Relaxed structures: Fm-3m Au(100) on Fm-3m RbF(100)

2 cells of Au(100) on 1 of RbF(100), with [010] along [011]; the film is strained by −3.9% and −3.9% in the plane and +5.8% along its normal. The learned potential PET-MAD placed the film on the substrate, for up to three pairs of terminations. DFT then relaxed up to 6 Å on each side of the interface, with the rest of the substrate held and the rest of the film rigid, and the same atoms of each slab alone.

The interface (Au12F7Rb7), relaxed in r2SCAN+rVV10:
26
Lattice="3.9514 0 0 0 3.9514 0 0 0 44.8" pbc="T T F"
Rb 0 0.001 6.96
F 1.975 1.975 7.013
F 0.001 0.005 9.734
Rb 1.985 1.984 9.764
Rb 0 0 12.56
F 1.976 1.976 12.56
F 0 0 15.354
Rb 1.976 1.976 15.354
Rb 0 0 18.148
F 1.976 1.976 18.148
F 0.024 0.02 20.939
Rb 2 1.995 20.95
Rb 0.051 0.02 23.696
F 2.026 1.996 23.747
Au 2.003 1.999 26.818
Au 0.027 0.023 26.956
Au 2.004 0.024 29.07
Au 0.028 2 29.07
Au 0.03 0.025 31.301
Au 2.006 2.001 31.297
Au 2.008 0.025 33.504
Au 0.033 2.001 33.504
Au 0.027 0.018 35.694
Au 2.003 1.994 35.694
Au 2.003 0.019 37.888
Au 0.028 1.994 37.888

The strained slab of Fm-3m Au(100) alone (Au12), relaxed in r2SCAN+rVV10:
12
Lattice="3.9514 0 0 0 3.9514 0 0 0 24" pbc="T T F"
Au 0.038 0.025 6.481
Au 2.014 2.001 6.481
Au 2.013 0.026 8.653
Au 0.037 2.002 8.653
Au 0.037 0.027 10.88
Au 2.013 2.003 10.88
Au 2.012 0.028 13.083
Au 0.036 2.003 13.083
Au 0.031 0.021 15.273
Au 2.006 1.996 15.273
Au 2.007 0.021 17.467
Au 0.032 1.997 17.467
